Relaxed crystal structures

Sr2Mo2Ni15 (R-3m), relaxed in r2SCAN:
{"group": "R-3m", "cell": {"a": 8.435, "c": 12.288}, "sites": [["Sr", "6c", 0, 0, 0.3488], ["Mo", "6c", 0, 0, 0.0929], ["Ni", "9d", 0.5, 0, 0.5], ["Ni", "18f", 0.2933, 0, 0], ["Ni", "18h", 0.5041, 0.4959, 0.1583]]}

Sr2Mo2Ni12Ga3 (R3m), relaxed in r2SCAN:
{"group": "R3m", "cell": {"a": 8.5, "c": 12.557}, "sites": [["Sr", "3a", 0, 0, 0.349], ["Sr", "3a", 0, 0, 0.673], ["Mo", "3a", 0, 0, 0.0939], ["Mo", "3a", 0, 0, 0.9174], ["Ni", "9b", 0.5016, 0.4984, 0.5064], ["Ni", "18c", 0.2947, -0.0003, 0.0066], ["Ni", "9b", 0.5022, 0.4978, 0.1653], ["Ga", "9b", 0.5026, 0.4974, 0.8508]]}

Li2Mo5Ni12 (Immm), relaxed in r2SCAN:
{"group": "Immm", "cell": {"a": 2.573, "b": 48.64, "c": 3.665}, "sites": [["Mo", "2a", 0, 0, 0], ["Ni", "4g", 0, 0.5266, 0], ["Ni", "4g", 0, 0.0518, 0], ["Mo", "4g", 0, 0.5784, 0], ["Ni", "4g", 0, 0.105, 0], ["Ni", "4g", 0, 0.6299, 0], ["Mo", "4g", 0, 0.1572, 0], ["Ni", "4g", 0, 0.6828, 0], ["Ni", "4g", 0, 0.2069, 0], ["Li", "4g", 0, 0.733, 0]]}

LiMo2Ni6 (Immm), relaxed in r2SCAN:
{"group": "Immm", "cell": {"a": 2.544, "b": 22.542, "c": 3.687}, "sites": [["Li", "2a", 0, 0, 0], ["Ni", "4g", 0, 0.5571, 0], ["Ni", "4g", 0, 0.1091, 0], ["Mo", "4g", 0, 0.6647, 0], ["Ni", "4g", 0, 0.2237, 0]]}

LiMo2Ni7 (C2/m), relaxed in r2SCAN:
{"group": "C2/m", "cell": {"a": 8.045, "b": 3.604, "c": 15.977, "beta": 90.42}, "sites": [["Li", "4i", 0.1515, 0, 0.0252], ["Ni", "4i", 0.4662, 0, 0.0803], ["Ni", "4i", 0.7598, 0, 0.1256], ["Ni", "4i", 0.0549, 0, 0.176], ["Mo", "4i", 0.3527, 0, 0.2189], ["Ni", "4i", 0.6522, 0, 0.273], ["Ni", "4i", 0.9486, 0, 0.3241], ["Ni", "4i", 0.2522, 0, 0.3727], ["Mo", "4i", 0.5525, 0, 0.4218], ["Ni", "4i", 0.8495, 0, 0.474]]}
